Relaxed structures from a DFT study of the gas-phase reaction Al(CH3CH(CH3)O)(CH3)2 + SiF(OH)(OSiH3)2 → Al(OSiF(OSiH3)2)(CH3CH(CH3)O)(CH3) + CH4; second reactant: a molecular model of a silanol beside a fluoride, surface modeled: silica

They can include metastable forms and fragments. Learned potentials proposed many of the starting structures.

A free molecule (1 Al, 4 C, 1 F, 16 H, 4 O and 3 Si atoms, singlet), relaxed in ωB97X-D3(BJ):
29
pbc="F F F"
Al 0.369 1.109 0.874
C 0.231 1.393 2.78
H 0.222 0.446 3.342
H -0.702 1.929 3.026
H 1.067 2.006 3.156
C -0.509 -2.226 1.128
H 0.406 -2.578 0.631
H -1.153 -3.098 1.324
H -0.231 -1.784 2.101
C -1.229 -1.198 0.26
H -1.497 -1.679 -0.699
C -2.508 -0.683 0.915
H -2.991 0.067 0.27
H -3.223 -1.502 1.092
H -2.282 -0.214 1.889
O -0.37 -0.117 -0.056
O 0.956 2.311 -0.204
Si 1.403 1.974 -1.708
F 2.217 3.189 -2.319
O 0.178 1.67 -2.71
Si -0.85 0.441 -3.074
H -2.104 0.55 -2.291
H -1.181 0.57 -4.516
H -0.212 -0.879 -2.845
O 2.412 0.681 -1.669
Si 2.805 -0.367 -0.491
H 4.269 -0.38 -0.275
H 2.293 -1.726 -0.756
H 2.214 0.095 0.826

The reactants' complex (1 Al, 5 C, 1 F, 20 H, 4 O and 3 Si atoms, singlet), relaxed in ωB97X-D3(BJ):
34
pbc="F F F"
Al -0.315 0.261 -1.399
C 0.813 -0.634 -2.731
H 0.371 -1.583 -3.08
H 0.954 -0.01 -3.633
H 1.818 -0.871 -2.341
C -2.098 0.879 -1.926
H -2.774 0.033 -2.144
H -2.582 1.486 -1.141
H -2.069 1.491 -2.846
C -2.145 -1.046 1.258
H -2.212 -0.203 1.959
H -2.742 -0.796 0.366
H -2.596 -1.928 1.739
C -0.694 -1.33 0.868
H -0.129 -1.577 1.786
C -0.619 -2.528 -0.08
H 0.415 -2.716 -0.401
H -1.009 -3.438 0.403
H -1.231 -2.348 -0.982
O -0.079 -0.185 0.292
O 0.693 1.92 -1.073
H 0.837 2.514 -1.819
Si 1.8 2.045 0.188
F 2.648 3.311 -0.264
O 2.772 0.782 0.224
Si 2.839 -0.671 1.016
H 2.02 -0.634 2.248
H 2.429 -1.769 0.119
H 4.264 -0.861 1.388
O 1.058 2.383 1.554
Si -0.318 2.049 2.409
H -1.502 2.144 1.528
H -0.399 3.1 3.454
H -0.218 0.728 3.064
